Relaxed structures from a DFT study of these cases:
- the reaction O-H* + Ru(EtCp)2 → O-Ru(EtCp)* + EtCpH (Ru(EtCp)2 = bis(ethylcyclopentadienyl)ruthenium) on wurtzite CoO(0001) with 5.7 bridging OH per nm² (a model of cobalt's native oxide)
- the reaction Ru(EtCp)2 → Ru(EtCp)* + EtCp* (Ru(EtCp)2 = bis(ethylcyclopentadienyl)ruthenium) on wurtzite CoO(0001) with 5.7 bridging OH per nm² (a model of cobalt's native oxide)
- bis(ethylcyclopentadienyl)ruthenium adsorbed on wurtzite CoO(0001) with 5.7 bridging OH per nm² (a model of cobalt's native oxide)
- the reaction Ru(EtCp)2 → C14H17Ru* + H* (by C-H scission, and then H2O leaves to the gas, taking the surface's OH with it; Ru(EtCp)2 = bis(ethylcyclopentadienyl)ruthenium) on wurtzite CoO(0001) with 5.7 bridging OH per nm² (a model of cobalt's native oxide)

They can include metastable forms and reference structures, such as a clean host or a free molecule. Learned potentials proposed many of the starting structures, and made any amorphous part.

A slab (C14Co48H34O56Ru), relaxed in r2SCAN+rVV10 with the first 40 atoms held:
153
Lattice="12.7368 0 0 -6.3684 11.0304 0 0 0 30" pbc="T T F"
H 1.754 0.906 6.001
H 8.122 0.905 6.001
H 0.161 3.662 6
H 6.529 3.664 6.001
H -1.429 6.42 6.001
H 4.937 6.42 6.001
H -3.023 9.176 6.001
H 3.343 9.178 6.001
O 1.616 0.842 6.953
O 7.983 0.842 6.953
O 4.662 0.851 7.036
O 11.029 0.853 7.035
O 0.023 3.598 6.952
O 3.07 3.609 7.035
O 6.391 3.6 6.953
O 9.437 3.61 7.036
O -1.568 6.356 6.953
O 1.477 6.366 7.036
O 4.799 6.357 6.953
O 7.845 6.368 7.035
O -3.161 9.113 6.953
O -0.115 9.124 7.035
O 3.206 9.114 6.953
O 6.253 9.126 7.036
Co -0.131 1.685 7.573
Co 6.238 1.686 7.574
Co -1.722 4.443 7.574
Co 4.645 4.444 7.574
Co -3.314 7.199 7.574
Co 3.053 7.201 7.574
Co -4.906 9.958 7.574
Co 1.46 9.959 7.574
Co 3.228 1.888 7.74
Co 9.595 1.89 7.74
Co 1.635 4.645 7.739
Co 8.002 4.647 7.74
Co 0.044 7.403 7.741
Co 6.411 7.405 7.74
Co -1.55 10.16 7.74
Co 4.818 10.162 7.739
O 6.332 1.781 9.514
O -0.038 1.878 9.534
O 4.732 4.549 9.512
O -1.625 4.563 9.527
O -3.216 7.313 9.524
O 3.156 7.318 9.513
O -4.82 10.092 9.513
O 1.6 10.087 9.499
O 3.227 1.833 9.697
O 9.574 1.887 9.69
O 1.599 4.602 9.727
O 7.937 4.65 9.691
O 0.007 7.373 9.701
O 6.368 7.397 9.706
O -1.57 10.137 9.692
O 4.803 10.179 9.703
Co 1.559 0.922 10.1
Co 7.952 0.901 10.127
Co 6.334 3.627 10.125
Co 4.75 6.39 10.137
Co -3.206 9.175 10.109
Co 3.188 9.166 10.131
Co -1.62 6.392 10.169
Co -0.053 3.692 10.275
Co 0.035 9.24 10.341
Co 4.802 0.929 10.438
Co 11.153 0.992 10.397
Co 3.198 3.665 10.392
Co 9.526 3.733 10.366
Co 1.603 6.463 10.369
Co 7.951 6.481 10.398
Co 6.369 9.239 10.393
O 1.563 0.78 12.014
O 8.055 0.751 12.025
O 6.37 3.429 12.026
O 4.77 6.187 12.043
O 3.264 8.997 12.036
O -3.179 9.068 12.02
O -1.539 6.268 12.1
O -0.044 3.687 12.24
O 9.435 3.79 12.319
O 0.086 9.313 12.303
O 4.82 0.909 12.419
O 11.138 1.059 12.4
O 3.174 3.588 12.374
O 1.58 6.534 12.379
O 7.909 6.526 12.397
O 6.309 9.256 12.396
Co -3.066 7.301 12.739
Co -4.69 10.034 12.737
Co 0.143 1.83 12.809
Co 4.878 4.421 12.829
Co 1.561 4.643 12.819
Co -0.109 7.43 12.761
Co 1.8 10.047 12.828
Co 6.546 1.704 12.86
Co 9.413 1.914 12.915
Co 7.735 4.597 12.88
Co 3.34 7.261 12.857
Co 6.17 7.343 12.882
Co 4.625 10.181 12.873
Co 3.065 1.684 13.016
Co -1.662 10.039 13.007
Co -1.627 4.576 13.065
O -1.631 8.144 14.004
O -3.331 10.732 14.096
O 6.252 4.738 14.224
O 7.948 1.968 14.257
O 4.733 7.487 14.269
O 3.186 10.3 14.252
O 1.49 2.061 14.353
H 9.431 0.036 14.825
O 1.464 4.518 14.835
H 6.098 5.484 14.815
H 8.414 5.996 14.778
H 4.622 8.258 14.836
H 1.519 1.303 14.944
H 7.893 2.663 14.923
H 1.501 3.505 14.881
H -1.53 7.996 14.947
C -1.945 4.237 14.996
H -3.318 10.552 15.04
H -0.751 2.336 15.188
H 0.594 4.728 15.234
H 0.607 6.938 15.205
C -1.557 2.958 15.557
H -3.047 6.811 15.637
H 1.069 8.602 15.598
C 8.97 5.992 15.725
C 9.72 4.699 15.858
C 0.971 7.591 16.004
H 1.971 7.245 16.271
C 10.355 2.624 16.675
H 7.497 7.248 16.692
C 9.441 3.703 16.855
H 7.213 5.521 16.909
C 7.99 6.286 16.852
H -0.956 7.97 16.93
Ru -1.288 4.431 17.166
H 1.629 5.039 17.192
C 0.029 7.568 17.201
H 10.411 1.728 17.275
H 8.687 3.766 17.627
C 0.732 5.104 17.787
C -0.159 6.225 17.837
H 8.499 6.319 17.817
H 0.415 8.255 17.965
C 0.256 4.102 18.682
C -1.193 5.897 18.769
H 0.72 3.146 18.869
H -2.012 6.544 19.047
C -0.938 4.591 19.293
H -1.541 4.07 20.021

A slab (C7Co48H24O56Ru), relaxed in r2SCAN+rVV10 with the first 40 atoms held:
136
Lattice="12.7368 0 0 -6.3684 11.0304 0 0 0 30" pbc="T T F"
H 1.754 0.906 6
H 8.122 0.905 6.001
H 0.161 3.662 6
H 6.529 3.664 6.001
H -1.429 6.42 6.001
H 4.937 6.42 6
H -3.023 9.176 6.001
H 3.343 9.177 6.001
O 1.616 0.841 6.953
O 7.983 0.842 6.953
O 4.662 0.851 7.036
O 11.029 0.853 7.035
O 0.023 3.599 6.952
O 3.07 3.609 7.035
O 6.391 3.6 6.953
O 9.437 3.61 7.036
O -1.568 6.356 6.953
O 1.477 6.366 7.035
O 4.799 6.357 6.953
O 7.845 6.368 7.035
O -3.161 9.113 6.953
O -0.115 9.124 7.035
O 3.206 9.114 6.953
O 6.253 9.125 7.036
Co -0.131 1.685 7.573
Co 6.237 1.686 7.574
Co -1.722 4.443 7.574
Co 4.645 4.444 7.575
Co -3.314 7.199 7.574
Co 3.053 7.201 7.575
Co -4.906 9.958 7.574
Co 1.461 9.959 7.574
Co 3.227 1.888 7.74
Co 9.595 1.89 7.74
Co 1.635 4.645 7.739
Co 8.002 4.647 7.74
Co 0.044 7.403 7.741
Co 6.411 7.405 7.74
Co -1.549 10.16 7.74
Co 4.818 10.162 7.739
O 6.343 1.774 9.519
O -0.056 1.927 9.495
O 4.777 4.527 9.523
O -1.687 4.66 9.517
O 3.165 7.313 9.517
O -3.283 7.405 9.514
O 1.563 10.089 9.522
O -4.878 10.164 9.513
O 3.234 1.804 9.691
O 9.566 1.932 9.696
O 1.664 4.563 9.703
O 7.928 4.654 9.714
O 0.059 7.313 9.701
O 6.353 7.426 9.702
O -1.554 10.044 9.694
O 4.747 10.169 9.694
Co 7.963 0.903 10.143
Co 1.521 0.982 10.122
Co -0.069 3.768 10.124
Co 4.759 6.382 10.132
Co -1.671 6.512 10.129
Co -3.28 9.25 10.144
Co 6.352 3.6 10.199
Co 3.147 9.155 10.172
Co 11.16 0.998 10.331
Co 4.807 0.858 10.36
Co 3.246 3.634 10.395
Co 9.528 3.771 10.405
Co 1.651 6.402 10.391
Co 7.932 6.507 10.392
Co 0.051 9.157 10.385
Co 6.332 9.273 10.398
O 1.447 1.081 12.034
O -0.155 3.878 12.041
O 4.83 6.175 12.037
O -1.764 6.632 12.044
O 8.126 0.811 12.053
O 6.461 3.35 12.118
O 3.182 8.97 12.075
O -3.392 9.35 12.059
O 4.829 0.747 12.335
O 11.205 1.042 12.299
O 3.309 3.529 12.391
O 9.488 3.828 12.419
O 1.714 6.311 12.39
O 7.889 6.56 12.391
O 0.105 9.067 12.373
O 6.269 9.332 12.395
Co 6.541 1.581 12.848
Co 9.527 1.902 12.819
Co 0.004 2.093 12.809
Co 4.976 4.426 12.85
Co -1.632 4.858 12.82
Co -4.863 10.34 12.845
Co 3.159 1.625 12.877
Co 1.594 4.417 12.86
Co 7.771 4.646 12.899
Co -0.011 7.176 12.86
Co 3.377 7.224 12.853
Co 6.174 7.415 12.85
Co -3.252 7.579 12.852
Co -1.63 9.882 12.855
Co 1.728 10.035 12.939
Co 4.55 10.201 12.892
O 0.943 3.137 14.231
O -0.66 5.889 14.231
O 3.144 10.582 14.167
O 2.478 0.348 14.256
O 6.324 4.801 14.255
O 4.768 7.49 14.263
O -2.271 8.616 14.25
O 7.028 0.458 14.427
H 1.524 2.644 14.821
H -1.825 3.244 14.837
H -0.072 5.4 14.817
H 6.158 5.598 14.773
H -1.681 8.11 14.82
H -3.315 10.86 14.829
H 4.691 8.237 14.866
H 6.371 0.371 15.124
Ru 8.94 1.119 15.203
H -0.379 1.004 15.26
H 8.375 3.985 15.507
C 10.272 2.753 15.561
C 8.942 3.171 15.934
H 4.735 9.991 16.111
C 11.978 0.919 16.286
C 10.668 1.635 16.356
H 6.477 9.975 16.474
C 5.53 10.479 16.68
H -0.023 1.437 16.914
C 8.499 2.308 16.967
C 9.543 1.351 17.209
H 7.541 2.347 17.462
H 5.31 10.356 17.742
H 9.479 0.52 17.897

A slab (C14Co48H34O56Ru), relaxed in r2SCAN+rVV10 with the first 40 atoms held:
153
Lattice="12.7368 0 0 -6.3684 11.0304 0 0 0 30" pbc="T T F"
H 1.754 0.906 6.001
H 8.122 0.905 6.001
H 0.161 3.662 6
H 6.529 3.664 6.001
H -1.429 6.42 6.001
H 4.937 6.42 6.001
H -3.023 9.176 6.001
H 3.343 9.178 6.001
O 1.616 0.842 6.953
O 7.983 0.842 6.953
O 4.662 0.851 7.036
O 11.029 0.853 7.035
O 0.023 3.598 6.952
O 3.07 3.609 7.035
O 6.391 3.6 6.953
O 9.437 3.61 7.036
O -1.568 6.356 6.953
O 1.477 6.366 7.036
O 4.799 6.357 6.953
O 7.845 6.368 7.035
O -3.161 9.113 6.953
O -0.115 9.124 7.035
O 3.206 9.114 6.953
O 6.253 9.126 7.036
Co -0.131 1.685 7.573
Co 6.238 1.686 7.574
Co -1.722 4.443 7.574
Co 4.645 4.444 7.574
Co -3.314 7.199 7.574
Co 3.053 7.201 7.574
Co -4.906 9.958 7.574
Co 1.46 9.959 7.574
Co 3.228 1.888 7.74
Co 9.595 1.89 7.74
Co 1.635 4.645 7.739
Co 8.002 4.647 7.74
Co 0.044 7.403 7.741
Co 6.411 7.405 7.74
Co -1.55 10.16 7.74
Co 4.818 10.162 7.739
O 6.318 1.83 9.511
O -0.065 1.866 9.508
O -1.674 4.646 9.509
O 4.742 4.588 9.528
O 3.109 7.313 9.523
O -3.294 7.418 9.532
O 1.531 10.079 9.507
O -4.771 10.102 9.553
O 3.214 1.827 9.695
O 9.566 1.861 9.689
O 1.645 4.574 9.702
O 7.976 4.629 9.682
O 0.019 7.298 9.697
O 6.286 7.437 9.677
O -1.6 10.069 9.721
O 4.809 10.163 9.692
Co 1.529 0.937 10.126
Co 7.928 0.906 10.103
Co -0.069 3.719 10.097
Co 6.352 3.675 10.14
Co -1.703 6.486 10.142
Co 3.17 9.185 10.063
Co 4.712 6.425 10.183
Co 7.872 6.489 10.302
Co 4.8 0.892 10.359
Co 11.151 0.967 10.408
Co 3.226 3.657 10.39
Co 9.551 3.704 10.378
Co 1.598 6.401 10.412
Co 0.004 9.144 10.353
Co -3.231 9.193 10.365
Co 6.39 9.263 10.411
O 7.907 0.793 12.012
O 1.441 0.997 12.043
O -0.131 3.794 12.01
O 3.197 9.089 11.969
O 6.415 3.607 12.063
O 4.75 6.362 12.123
O -1.811 6.566 12.062
O 7.669 6.465 12.219
O 4.824 0.868 12.337
O 9.553 3.627 12.327
O 0.073 9 12.321
O 11.138 0.955 12.377
O 3.306 3.602 12.399
O 1.603 6.31 12.43
O -3.153 9.188 12.374
O 6.399 9.32 12.388
Co 3.199 7.338 12.744
Co 1.687 10.033 12.682
Co 6.456 1.825 12.751
Co -0.034 2.008 12.808
Co 4.946 4.587 12.766
Co -1.658 4.718 12.756
Co -3.414 7.331 12.82
Co 3.122 1.692 12.863
Co 1.546 4.397 12.873
Co -4.717 10.279 12.898
Co 9.394 1.747 13.007
Co -0.151 7.145 12.952
Co 6.193 7.448 12.997
Co 4.628 10.099 13.005
Co 7.912 4.512 13.085
Co -1.45 10.035 13.053
O 4.511 8.226 14.02
O 7.801 2.549 14.127
O 2.976 10.868 14.057
O 0.927 3.066 14.217
O -0.788 5.712 14.248
O 2.531 0.414 14.26
O 6.359 5.238 14.332
O 9.071 5.896 14.278
H 6.554 0.056 14.518
H 1.505 2.563 14.802
H -0.183 5.191 14.79
H -2.828 5.805 14.761
H 0.788 8.499 14.823
H 3.194 0.068 14.876
H 4.524 8.091 14.969
C -0.49 10.348 14.965
H 2.82 10.742 14.997
H 7.748 2.357 15.067
H 6.134 4.692 15.093
Ru 7.506 6.907 15.213
C -0.005 9.035 15.334
H 6.275 9.515 15.469
H -3.787 9.353 15.828
H 1.22 6.585 16.018
C 6.788 8.747 16.03
C -1.366 10.75 16.039
H 4.575 0.709 16.158
C -4.526 8.667 16.208
C -0.633 8.627 16.5
H -1.173 6.572 16.739
C 6.184 7.653 16.716
H 8.204 4.304 16.783
H 5.127 7.439 16.813
C -1.467 9.7 16.936
C -4.255 7.512 16.992
C 0.935 6.722 17.065
C -0.474 7.3 17.176
C 7.236 6.852 17.296
H -3.269 7.165 17.262
H 1.665 7.395 17.52
H 1.006 5.75 17.557
C 8.139 4.555 17.846
H 6.068 5.178 17.848
H -2.088 9.679 17.823
C 7.051 5.598 18.086
H 9.119 4.923 18.154
H -0.749 7.399 18.232
H 7.936 3.643 18.409
H 7.017 5.853 19.153

A slab (Co48H16O56), relaxed in r2SCAN+rVV10 with the first 40 atoms held:
120
Lattice="12.7368 0 0 -6.3684 11.0304 0 0 0 30" pbc="T T F"
H 1.754 0.906 6.001
H 8.122 0.905 6.001
H 0.161 3.662 6
H 6.529 3.664 6.001
H -1.429 6.42 6.001
H 4.937 6.42 6.001
H -3.023 9.176 6.001
H 3.343 9.178 6.001
O 1.616 0.842 6.953
O 7.983 0.842 6.953
O 4.662 0.851 7.036
O 11.029 0.853 7.035
O 0.023 3.598 6.952
O 3.07 3.609 7.035
O 6.391 3.6 6.953
O 9.437 3.61 7.036
O -1.568 6.356 6.953
O 1.477 6.366 7.036
O 4.799 6.357 6.953
O 7.845 6.368 7.035
O -3.161 9.113 6.953
O -0.115 9.124 7.035
O 3.206 9.114 6.953
O 6.253 9.126 7.036
Co -0.131 1.685 7.573
Co 6.238 1.686 7.574
Co -1.722 4.443 7.574
Co 4.645 4.444 7.574
Co -3.314 7.199 7.574
Co 3.053 7.201 7.574
Co -4.906 9.958 7.574
Co 1.46 9.959 7.574
Co 3.228 1.888 7.74
Co 9.595 1.89 7.74
Co 1.635 4.645 7.739
Co 8.002 4.647 7.74
Co 0.044 7.403 7.741
Co 6.411 7.405 7.74
Co -1.55 10.16 7.74
Co 4.818 10.162 7.739
O -0.051 1.847 9.518
O 6.345 1.787 9.511
O 4.754 4.545 9.511
O -1.643 4.604 9.518
O 3.161 7.302 9.511
O -3.235 7.362 9.518
O -4.827 10.119 9.518
O 1.569 10.061 9.511
O 3.231 1.842 9.702
O 9.558 1.903 9.704
O 1.638 4.6 9.701
O 7.966 4.66 9.704
O 0.046 7.357 9.702
O 6.374 7.418 9.705
O -1.546 10.115 9.702
O 4.781 10.175 9.704
Co 1.563 0.942 10.128
Co 7.947 0.875 10.124
Co 6.355 3.632 10.124
Co -0.029 3.699 10.129
Co 4.763 6.39 10.124
Co -1.621 6.457 10.129
Co 3.17 9.147 10.124
Co -3.213 9.214 10.129
Co 4.808 0.919 10.414
Co 11.138 0.987 10.393
Co 3.216 3.677 10.413
Co 9.546 3.745 10.394
Co 1.624 6.435 10.414
Co 7.954 6.502 10.394
Co 0.032 9.193 10.414
Co 6.362 9.26 10.393
O 8.022 0.678 12.028
O 6.43 3.436 12.029
O 4.837 6.193 12.028
O 3.246 8.95 12.028
O 1.536 0.894 12.05
O -0.056 3.652 12.051
O -1.649 6.41 12.051
O -3.24 9.168 12.051
O 4.82 0.893 12.387
O 11.081 1.033 12.401
O 3.227 3.651 12.386
O 9.489 3.791 12.402
O 1.635 6.409 12.387
O 7.897 6.548 12.402
O 0.044 9.167 12.386
O 6.304 9.305 12.401
Co 6.533 1.681 12.829
Co 0.046 1.888 12.768
Co 4.94 4.438 12.828
Co -1.546 4.646 12.769
Co 3.348 7.196 12.829
Co -3.138 7.404 12.769
Co 1.756 9.955 12.829
Co -4.731 10.161 12.768
Co 9.358 1.879 12.874
Co 7.765 4.636 12.875
Co 6.172 7.393 12.874
Co 4.58 10.151 12.874
Co 3.09 1.768 13.03
Co 1.498 4.526 13.03
Co -0.094 7.284 13.029
Co -1.686 10.041 13.03
O 1.425 2.653 14.095
O -0.168 5.41 14.096
O -1.759 8.169 14.095
O -3.352 10.927 14.094
O 7.917 1.968 14.254
O 6.323 4.727 14.253
O 4.732 7.483 14.254
O 3.14 10.242 14.254
H 7.772 2.734 14.821
H 6.176 5.493 14.819
H 4.586 8.25 14.819
H 2.994 11.009 14.819
H 1.314 2.642 15.048
H -0.28 5.399 15.049
H -1.869 8.158 15.049
H -3.465 10.917 15.048

A slab (C14Co48H34O56Ru), relaxed in r2SCAN+rVV10 with the first 40 atoms held:
153
Lattice="12.7368 0 0 -6.3684 11.0304 0 0 0 30" pbc="T T F"
H 1.754 0.906 6.001
H 8.122 0.905 6.001
H 0.161 3.662 6
H 6.529 3.664 6.001
H -1.429 6.42 6.001
H 4.937 6.42 6.001
H -3.023 9.176 6.001
H 3.343 9.178 6.001
O 1.616 0.842 6.953
O 7.983 0.842 6.953
O 4.662 0.851 7.036
O 11.029 0.853 7.035
O 0.023 3.598 6.952
O 3.07 3.609 7.035
O 6.391 3.6 6.953
O 9.437 3.61 7.036
O -1.568 6.356 6.953
O 1.477 6.366 7.036
O 4.799 6.357 6.953
O 7.845 6.368 7.035
O -3.161 9.113 6.953
O -0.115 9.124 7.035
O 3.206 9.114 6.953
O 6.253 9.126 7.036
Co -0.131 1.685 7.573
Co 6.238 1.686 7.574
Co -1.722 4.443 7.574
Co 4.645 4.444 7.574
Co -3.314 7.199 7.574
Co 3.053 7.201 7.574
Co -4.906 9.958 7.574
Co 1.46 9.959 7.574
Co 3.228 1.888 7.74
Co 9.595 1.89 7.74
Co 1.635 4.645 7.739
Co 8.002 4.647 7.74
Co 0.044 7.403 7.741
Co 6.411 7.405 7.74
Co -1.55 10.16 7.74
Co 4.818 10.162 7.739
O 6.347 1.802 9.505
O -0.089 1.893 9.523
O 4.754 4.54 9.516
O -1.609 4.6 9.539
O 3.171 7.303 9.508
O -3.249 7.391 9.506
O 1.545 10.05 9.521
O -4.857 10.171 9.517
O 3.229 1.799 9.701
O 9.499 1.929 9.685
O 1.617 4.549 9.728
O 7.975 4.671 9.702
O 0.052 7.346 9.701
O 6.358 7.427 9.699
O -1.534 10.079 9.693
O 4.752 10.165 9.686
Co 7.93 0.866 10.141
Co 1.504 0.987 10.147
Co 6.369 3.642 10.127
Co 4.763 6.388 10.139
Co -1.642 6.467 10.103
Co 3.151 9.147 10.143
Co -3.242 9.248 10.1
Co 11.085 0.994 10.325
Co -0.052 3.684 10.299
Co 4.831 0.885 10.369
Co 3.228 3.638 10.377
Co 9.558 3.759 10.404
Co 1.638 6.413 10.364
Co 7.948 6.519 10.375
Co 0.029 9.174 10.442
Co 6.34 9.276 10.378
O 8.004 0.675 12.042
O 6.472 3.454 12.031
O 4.827 6.197 12.044
O -1.713 6.544 12.018
O 3.218 8.969 12.043
O -3.309 9.3 12.01
O 1.455 1.113 12.076
O 4.912 0.816 12.34
O 10.99 1.036 12.273
O -0.038 3.681 12.271
O 3.322 3.55 12.392
O 9.54 3.833 12.405
O 1.684 6.379 12.351
O 7.885 6.583 12.365
O 0.029 9.134 12.446
O 6.296 9.349 12.373
Co -4.79 10.308 12.716
Co 3.187 1.658 12.822
Co 6.55 1.705 12.847
Co 1.664 4.477 12.834
Co 5.001 4.455 12.844
Co -1.55 4.799 12.838
Co -3.212 7.543 12.77
Co 9.349 1.903 12.866
Co 7.819 4.674 12.86
Co -0.031 7.232 12.853
Co 3.366 7.234 12.856
Co 6.176 7.434 12.854
Co 1.743 9.973 12.878
Co 4.57 10.19 12.897
Co -0.105 1.844 13.015
Co -1.703 10.007 13.056
O 2.946 0.032 14.066
O 6.385 4.797 14.24
O 4.761 7.538 14.249
O 7.918 2.025 14.251
O -0.584 5.9 14.31
O -2.128 8.329 14.258
O 3.142 10.24 14.269
H 7.778 2.794 14.815
H 6.238 5.564 14.805
H -1.191 6.485 14.789
H 4.626 8.304 14.822
H 2.571 0.273 14.93
C -0.29 1.255 14.901
O 1.411 4.442 14.861
H 0.585 5.025 14.901
H -5.782 10.195 14.906
H 3.074 10.963 14.904
H -1.295 3.762 15.029
H -2.635 8.703 14.987
H 1.169 3.57 15.232
H 4.233 1.786 15.333
H 3.609 3.438 15.432
C 6.367 10.957 15.406
H 9.93 3.047 15.545
C -1.761 3.203 15.846
C 11.638 1.865 15.937
C 3.97 2.594 16.027
H 5.987 3.379 16.116
C 5.746 10.756 16.677
C 5.224 3.012 16.803
Ru 0.829 1.32 16.865
C 11.436 0.933 17.007
C 2.911 2.135 16.979
H -2.236 5 16.958
C -1.723 4.048 17.113
H 5.788 9.86 17.279
H -2.935 11.012 17.293
H 5.627 2.169 17.369
H -0.691 4.253 17.403
H 4.987 3.81 17.51
H 1.862 4.035 17.507
C 2.842 0.838 17.585
C 2.009 2.983 17.702
H 10.872 1.113 17.911
H 10.527 3.54 17.948
C 1.927 0.894 18.68
C 1.412 2.224 18.751
H 1.666 0.076 19.334
H 0.691 2.588 19.468

A slab (C14Co48H34O56Ru), relaxed in r2SCAN+rVV10 with the first 40 atoms held:
153
Lattice="12.7368 0 0 -6.3684 11.0304 0 0 0 30" pbc="T T F"
H 1.754 0.906 6
H 8.122 0.905 6.001
H 0.161 3.662 6
H 6.529 3.664 6.001
H -1.429 6.42 6.001
H 4.937 6.42 6
H -3.023 9.176 6.001
H 3.343 9.177 6.001
O 1.616 0.841 6.953
O 7.983 0.842 6.953
O 4.662 0.851 7.036
O 11.029 0.853 7.035
O 0.023 3.599 6.952
O 3.07 3.609 7.035
O 6.391 3.6 6.953
O 9.437 3.61 7.036
O -1.568 6.356 6.953
O 1.477 6.366 7.035
O 4.799 6.357 6.953
O 7.845 6.368 7.035
O -3.161 9.113 6.953
O -0.115 9.124 7.035
O 3.206 9.114 6.953
O 6.253 9.125 7.036
Co -0.131 1.685 7.573
Co 6.237 1.686 7.574
Co -1.722 4.443 7.574
Co 4.645 4.444 7.575
Co -3.314 7.199 7.574
Co 3.053 7.201 7.575
Co -4.906 9.958 7.574
Co 1.461 9.959 7.574
Co 3.227 1.888 7.74
Co 9.595 1.89 7.74
Co 1.635 4.645 7.739
Co 8.002 4.647 7.74
Co 0.044 7.403 7.741
Co 6.411 7.405 7.74
Co -1.549 10.16 7.74
Co 4.818 10.162 7.739
O 6.343 1.799 9.527
O -0.104 1.911 9.504
O 4.79 4.518 9.522
O -1.665 4.67 9.503
O 3.172 7.315 9.513
O -3.283 7.391 9.516
O 1.568 10.107 9.532
O -4.873 10.171 9.505
O 3.215 1.788 9.687
O 9.497 1.897 9.71
O 1.664 4.562 9.695
O 7.927 4.666 9.706
O 0.073 7.318 9.702
O 6.365 7.423 9.701
O -1.542 10.042 9.691
O 4.755 10.186 9.7
Co 1.492 0.987 10.118
Co -0.064 3.757 10.116
Co 4.769 6.376 10.112
Co -1.659 6.514 10.124
Co -3.275 9.245 10.11
Co 3.153 9.16 10.144
Co 6.372 3.611 10.245
Co 4.814 0.868 10.342
Co 7.902 0.896 10.263
Co 11.107 1.011 10.365
Co 3.248 3.627 10.366
Co 9.533 3.767 10.354
Co 1.66 6.397 10.387
Co 7.936 6.5 10.42
Co 0.062 9.158 10.382
Co 6.344 9.271 10.375
O 1.38 1.063 12.028
O -0.122 3.853 12.029
O 4.844 6.175 12.017
O -1.727 6.651 12.038
O -3.387 9.354 12.021
O 3.229 8.966 12.056
O 7.936 0.774 12.203
O 6.54 3.432 12.164
O 4.842 0.758 12.3
O 9.561 3.866 12.322
O 11.081 1.084 12.364
O 3.3 3.503 12.351
O 1.742 6.297 12.38
O 7.892 6.578 12.418
O 0.148 9.087 12.384
O 6.289 9.325 12.37
Co 3.133 1.59 12.812
Co 9.388 1.968 12.826
Co -0.049 2.083 12.836
Co 4.968 4.403 12.783
Co -1.581 4.861 12.788
Co 0.026 7.191 12.848
Co 3.398 7.205 12.839
Co 6.181 7.41 12.838
Co -3.237 7.586 12.823
Co -1.628 9.891 12.78
Co 4.602 10.2 12.826
Co -4.847 10.326 12.842
Co 1.605 4.394 12.858
Co 1.794 10.017 12.892
Co 7.883 4.666 13.029
Co 6.414 1.724 13.104
O 2.469 0.355 14.224
O 0.963 3.097 14.228
O -0.576 5.887 14.198
O -2.26 8.64 14.202
O 8.167 2.427 14.343
O 6.131 4.881 14.313
O 4.778 7.466 14.274
O 3.243 10.279 14.268
H 4.446 2.222 14.656
H 5.838 5.719 14.705
H -0.824 10.794 14.727
H 1.554 2.575 14.783
H 0.028 5.397 14.766
H -1.656 8.183 14.798
H 4.645 8.246 14.825
H -3.3 10.934 14.83
H -1.847 3.395 14.886
H -2.864 6.016 14.86
H 3.25 11.017 14.885
H 7.989 1.7 14.965
C 5.358 1.94 15.176
C 5.876 0.633 15.284
H 0.671 9.028 15.261
Ru 7.698 4.116 15.646
C 9.323 5.554 15.667
C -1.889 3.457 15.983
H 7.625 6.97 16.021
H 11.532 1.413 16.132
C 5.908 2.716 16.261
H -0.941 3.922 16.275
C 8.167 6.084 16.327
C 6.756 0.566 16.404
H 9.78 1.616 16.377
C 9.715 4.354 16.357
C 0.583 9.067 16.353
C 10.763 2.055 16.569
H -0.471 8.941 16.613
H 5.384 3.569 16.675
H 2.194 10.437 16.653
H 1.139 8.217 16.752
C 1.126 10.383 16.897
C 6.718 1.818 17.021
C 7.85 5.25 17.438
C 8.82 4.18 17.457
H 10.911 2.06 17.651
H 7.201 2.052 17.958
H 1.078 10.372 17.991
H 8.882 3.389 18.186
H 7.055 5.412 18.151
